Relaxed structures from a DFT study of Ca in place of Al at the 180° domain wall on (21-30) in wurtzite AlN

They can include metastable forms and reference structures, such as a clean host or a free molecule. Learned potentials proposed many of the starting structures, and made any amorphous part.

The defect with the wall at one place (Al107CaN108, charge -1), relaxed in r2SCAN+rVV10:
216
Lattice="9.9454 0 0 0 8.2116 0 -0.0002 2.931 27.5021" pbc="T T T"
N 2.646 0.242 0.375
N 7.618 0.242 0.374
Al 4.56 0.254 0.382
Al 9.532 0.254 0.38
N 0.158 1.984 0.711
Al 2.073 1.971 0.717
N 5.131 1.985 0.713
Al 7.045 1.971 0.717
N 2.641 5.529 1.393
Al 4.56 5.532 1.404
N 7.612 5.529 1.391
Al 9.532 5.532 1.4
N 0.171 7.279 1.703
Al 2.057 7.273 1.7
N 5.143 7.28 1.707
Al 7.029 7.273 1.7
N 2.654 2.591 2.383
Al 4.543 2.589 2.382
N 7.626 2.591 2.382
Al 9.516 2.589 2.378
N 0.168 4.342 2.711
Al 2.059 4.347 2.716
N 5.14 4.341 2.72
Al 7.03 4.347 2.716
N 2.648 7.867 3.391
Al 4.544 7.869 3.403
N 7.62 7.867 3.391
Al 9.516 7.869 3.399
N 0.162 1.413 3.724
Al 2.059 1.412 3.738
N 5.135 1.414 3.732
Al 7.031 1.412 3.738
N 2.649 4.933 4.404
Al 4.543 4.932 4.416
N 7.62 4.933 4.404
Al 9.516 4.933 4.403
N 0.161 6.69 4.736
Al 2.06 6.691 4.748
N 5.134 6.691 4.744
Al 7.032 6.692 4.749
N 2.648 1.999 5.421
Al 4.544 1.998 5.43
N 7.62 1.999 5.42
Al 9.518 1.998 5.42
N 0.163 3.757 5.729
Al 2.059 3.758 5.76
N 5.134 3.756 5.755
Al 7.028 3.758 5.761
N 2.648 7.278 6.433
Al 4.544 7.277 6.446
N 7.62 7.277 6.434
Al 9.518 7.277 6.437
N 0.163 0.822 6.757
Al 2.058 0.825 6.782
N 5.133 0.824 6.774
Al 7.032 0.825 6.782
N 2.652 4.345 7.438
N 7.615 4.346 7.439
Al 9.512 4.347 7.418
Al 4.545 4.343 7.456
N 0.162 6.093 7.766
Al 2.06 6.1 7.793
N 5.133 6.102 7.786
Al 7.029 6.102 7.796
N 2.646 1.413 8.467
Al 4.544 1.412 8.479
N 7.624 1.409 8.462
Al 9.525 1.409 8.462
N 0.158 3.181 8.728
Al 2.051 3.176 8.804
N 5.141 3.17 8.794
Al 7.036 3.17 8.807
N 2.651 6.687 9.473
Al 4.546 6.687 9.491
N 7.619 6.682 9.478
Al 9.516 6.665 9.471
N 0.159 8.403 9.768
Al 2.052 8.442 9.828
N 5.14 8.444 9.815
Al 7.035 8.445 9.825
Al 9.527 3.749 10.441
N 2.67 3.781 10.468
Al 4.545 3.769 10.491
N 7.616 3.753 10.493
N 0.155 5.516 10.837
Al 2.057 5.519 10.845
N 5.147 5.522 10.84
Al 7.043 5.513 10.853
N 2.67 9.006 11.51
Al 4.546 9.021 11.521
N 7.613 9.039 11.509
Al 9.526 9.034 11.456
N 0.27 2.5 11.554
Al 2.088 2.57 11.805
N 5.076 2.58 11.832
Al 6.974 2.582 11.852
N 2.663 6.118 12.516
Al 4.543 6.12 12.533
N 7.618 6.099 12.546
Al 9.529 6.158 12.55
N 0.146 7.929 12.865
Al 2.044 7.866 12.878
N 5.149 7.871 12.886
Al 7.045 7.865 12.879
N 2.597 3.168 13.559
Al 4.541 3.169 13.566
N 7.347 3.161 13.556
Ca 9.579 3.152 13.556
Al 6.974 4.926 13.905
Al 2.083 4.979 13.918
N 5.08 4.957 13.906
N 0.263 5.211 13.955
N 2.662 8.405 14.582
Al 4.532 8.431 14.592
N 7.62 8.442 14.586
Al 9.521 8.411 14.633
Al 2.099 1.95 14.942
N 5.043 1.974 14.933
Al 6.972 1.969 14.889
N 0.252 1.794 15.126
N 2.666 5.542 15.618
N 7.601 5.511 15.584
Al 4.559 5.557 15.592
Al 9.531 5.555 15.601
Al 2.039 7.257 15.927
N 5.146 7.28 15.936
Al 7.056 7.254 15.919
N 0.128 7.255 16.004
N 2.234 2.605 16.729
Al 5.199 2.592 16.694
N 7.115 2.565 16.682
Al 0.307 2.565 16.75
Al 2.767 4.334 17.034
N 4.681 4.34 17.032
Al 7.711 4.291 17.006
N 9.628 4.303 17.029
Al 0.256 7.891 17.734
N 2.178 7.882 17.716
Al 5.241 7.873 17.708
N 7.159 7.866 17.709
Al 2.776 9.617 18.03
N 4.657 9.614 18.045
Al 7.735 9.617 18.006
N 9.616 9.626 18.09
Al 0.273 4.933 18.683
N 2.166 4.944 18.71
Al 5.26 4.935 18.689
N 7.148 4.929 18.697
Al 2.761 6.698 19.026
N 4.656 6.687 19.042
Al 7.741 6.686 19.024
N 9.628 6.683 19.057
Al 0.278 10.216 19.744
N 2.175 10.215 19.735
Al 5.253 10.214 19.718
N 7.144 10.212 19.72
Al 2.762 3.763 20.047
Al 7.738 3.757 20.044
N 4.66 3.762 20.054
N 9.634 3.765 20.063
Al 0.277 7.276 20.733
N 2.175 7.28 20.736
Al 5.25 7.277 20.724
N 7.146 7.275 20.73
Al 2.763 9.038 21.067
N 4.661 9.035 21.074
Al 7.734 9.035 21.059
N 9.631 9.032 21.088
Al 0.277 4.349 21.742
N 2.174 4.349 21.748
Al 5.249 4.345 21.736
N 7.146 4.346 21.743
Al 2.763 6.106 22.076
N 4.66 6.104 22.082
Al 7.735 6.104 22.074
N 9.631 6.104 22.09
Al 0.275 9.623 22.765
N 2.174 9.626 22.767
Al 5.248 9.623 22.757
N 7.145 9.624 22.761
Al 2.764 3.173 23.087
N 4.659 3.172 23.095
Al 7.736 3.172 23.085
N 9.632 3.173 23.098
Al 0.276 6.692 23.77
N 2.173 6.69 23.774
Al 5.248 6.691 23.765
N 7.145 6.689 23.772
Al 2.764 8.446 24.104
N 4.659 8.447 24.112
Al 7.736 8.446 24.101
N 9.631 8.447 24.117
Al 0.276 3.758 24.786
N 2.167 3.763 24.783
Al 5.249 3.757 24.784
N 7.139 3.762 24.781
Al 2.764 5.515 25.123
N 4.654 5.512 25.12
Al 7.736 5.514 25.121
N 9.626 5.512 25.121
Al 0.278 9.043 25.806
N 2.164 9.037 25.799
Al 5.251 9.042 25.804
N 7.136 9.036 25.796
Al 2.747 10.785 26.099
N 4.667 10.787 26.109
Al 7.719 10.784 26.098
N 9.639 10.787 26.109
Al 0.262 6.133 26.787
N 2.176 6.12 26.791
Al 5.234 6.132 26.786
N 7.148 6.119 26.79
Al 2.748 7.85 27.123
Al 7.719 7.85 27.121
N 4.662 7.862 27.128
N 9.633 7.861 27.127

The defect with the wall at one place (Al107CaN108, charge -1), relaxed in r2SCAN+rVV10:
216
Lattice="9.9454 0 0 0 8.2116 0 -0.0002 2.931 27.5021" pbc="T T T"
N 2.644 0.242 0.374
N 7.616 0.243 0.374
Al 4.558 0.254 0.381
Al 9.53 0.255 0.38
N 0.157 1.984 0.71
Al 2.071 1.972 0.716
N 5.129 1.985 0.712
Al 7.043 1.972 0.716
N 2.64 5.53 1.392
Al 4.559 5.532 1.404
N 7.611 5.529 1.392
Al 9.531 5.532 1.4
N 0.17 7.28 1.703
Al 2.056 7.274 1.7
N 5.142 7.28 1.706
Al 7.028 7.274 1.7
N 2.653 2.592 2.382
Al 4.543 2.589 2.382
N 7.625 2.592 2.382
Al 9.516 2.59 2.378
N 0.168 4.342 2.711
Al 2.058 4.348 2.716
N 5.14 4.342 2.72
Al 7.03 4.348 2.717
N 2.649 7.868 3.391
Al 4.544 7.87 3.403
N 7.621 7.868 3.391
Al 9.517 7.87 3.399
N 0.163 1.414 3.724
Al 2.06 1.413 3.738
N 5.135 1.415 3.731
Al 7.032 1.413 3.738
N 2.65 4.934 4.404
Al 4.545 4.933 4.416
N 7.621 4.933 4.404
Al 9.517 4.934 4.403
N 0.163 6.691 4.736
Al 2.061 6.692 4.748
N 5.135 6.692 4.744
Al 7.034 6.693 4.75
N 2.651 2 5.42
Al 4.547 1.999 5.43
N 7.622 2 5.42
Al 9.52 1.999 5.421
N 0.165 3.758 5.73
Al 2.061 3.76 5.761
N 5.136 3.758 5.755
Al 7.031 3.759 5.762
N 2.651 7.279 6.433
Al 4.547 7.278 6.446
N 7.622 7.279 6.434
Al 9.521 7.279 6.438
N 0.166 0.824 6.757
Al 2.062 0.826 6.782
N 5.137 0.826 6.774
Al 7.035 0.827 6.783
N 2.656 4.346 7.438
N 7.619 4.348 7.44
Al 9.516 4.349 7.419
Al 4.549 4.344 7.456
N 0.166 6.095 7.767
Al 2.064 6.101 7.794
N 5.138 6.103 7.787
Al 7.033 6.103 7.797
N 2.65 1.415 8.466
Al 4.549 1.413 8.479
N 7.629 1.412 8.463
Al 9.53 1.411 8.462
N 0.162 3.184 8.729
Al 2.056 3.178 8.805
N 5.146 3.172 8.795
Al 7.041 3.172 8.81
N 2.657 6.688 9.473
Al 4.552 6.688 9.492
N 7.625 6.684 9.479
Al 9.521 6.667 9.472
N 0.165 8.405 9.767
Al 2.058 8.444 9.826
N 5.146 8.445 9.813
Al 7.042 8.447 9.826
Al 9.533 3.752 10.443
N 2.677 3.784 10.469
Al 4.552 3.771 10.492
N 7.622 3.756 10.496
N 0.161 5.52 10.84
Al 2.063 5.521 10.846
N 5.153 5.524 10.842
Al 7.049 5.517 10.855
N 2.678 9.007 11.508
Al 4.553 9.022 11.519
N 7.622 9.043 11.508
Al 9.533 9.036 11.455
N 0.277 2.503 11.555
Al 2.097 2.57 11.807
N 5.084 2.579 11.831
Al 6.983 2.585 11.858
N 2.669 6.122 12.518
Al 4.551 6.12 12.538
N 7.625 6.106 12.548
Al 9.538 6.16 12.557
N 0.156 7.937 12.869
Al 2.054 7.872 12.878
N 5.158 7.873 12.883
Al 7.054 7.874 12.883
Ca 9.594 3.139 13.558
N 2.602 3.16 13.563
Al 4.558 3.168 13.562
N 7.353 3.162 13.563
Al 6.982 4.93 13.899
Al 2.09 4.976 13.911
N 5.08 4.959 13.912
N 0.264 5.206 13.961
N 2.67 8.409 14.582
Al 4.545 8.423 14.587
Al 9.537 8.409 14.639
N 7.631 8.45 14.588
N 5.086 1.97 14.947
Al 6.98 1.986 14.931
Al 2.094 1.955 14.977
N 0.282 1.797 15.18
N 2.674 5.52 15.641
Al 4.542 5.526 15.625
N 7.624 5.503 15.599
Al 9.52 5.533 15.626
Al 2.044 7.258 15.92
N 5.142 7.265 15.927
Al 7.059 7.259 15.911
N 0.129 7.246 15.999
N 2.679 2.614 16.639
Al 4.567 2.612 16.614
N 7.608 2.577 16.613
Al 9.542 2.564 16.66
Al 2.064 4.327 16.936
N 5.15 4.341 16.947
Al 7.059 4.32 16.929
N 0.146 4.321 16.959
Al 0.254 7.894 17.726
N 2.171 7.878 17.71
Al 5.234 7.87 17.695
N 7.143 7.854 17.706
Al 2.753 9.601 18.045
N 4.671 9.601 18.054
Al 7.698 9.587 18.052
N 9.597 9.598 18.122
Al 0.251 4.94 18.724
N 2.169 4.943 18.726
Al 5.237 4.939 18.716
N 7.157 4.934 18.722
Al 2.757 6.687 19.017
N 4.645 6.686 19.035
Al 7.737 6.681 19.022
N 9.62 6.687 19.055
Al 0.271 10.214 19.738
N 2.164 10.217 19.727
Al 5.242 10.212 19.711
N 7.125 10.215 19.733
Al 2.755 3.764 20.037
Al 7.731 3.756 20.042
N 4.647 3.756 20.052
N 9.621 3.757 20.068
Al 0.271 7.28 20.732
N 2.168 7.28 20.73
Al 5.242 7.279 20.72
N 7.139 7.278 20.728
Al 2.756 9.036 21.065
N 4.651 9.035 21.073
Al 7.729 9.035 21.066
N 9.625 9.034 21.093
Al 0.271 4.346 21.745
N 2.167 4.346 21.745
Al 5.242 4.344 21.736
N 7.138 4.345 21.745
Al 2.756 6.105 22.07
N 4.654 6.103 22.078
Al 7.727 6.103 22.071
N 9.625 6.103 22.087
Al 0.27 9.623 22.767
N 2.168 9.625 22.765
Al 5.241 9.622 22.755
N 7.138 9.624 22.764
Al 2.758 3.173 23.086
N 4.653 3.172 23.093
Al 7.73 3.172 23.086
N 9.626 3.172 23.1
Al 0.27 6.691 23.768
N 2.168 6.689 23.77
Al 5.243 6.69 23.762
N 7.14 6.689 23.77
Al 2.759 8.445 24.102
N 4.654 8.446 24.111
Al 7.731 8.445 24.102
N 9.626 8.446 24.118
Al 0.272 3.757 24.787
N 2.163 3.763 24.782
Al 5.244 3.757 24.783
N 7.135 3.762 24.782
Al 2.76 5.515 25.12
N 4.649 5.512 25.118
Al 7.732 5.514 25.12
N 9.622 5.512 25.121
Al 0.275 9.042 25.806
N 2.16 9.036 25.797
Al 5.247 9.042 25.803
N 7.132 9.036 25.797
Al 2.744 10.785 26.099
N 4.663 10.787 26.108
Al 7.716 10.784 26.099
N 9.635 10.787 26.11
Al 0.259 6.133 26.786
N 2.174 6.12 26.789
Al 5.231 6.132 26.785
N 7.145 6.119 26.789
Al 2.746 7.85 27.122
Al 7.717 7.85 27.121
N 4.659 7.861 27.128
N 9.63 7.861 27.127
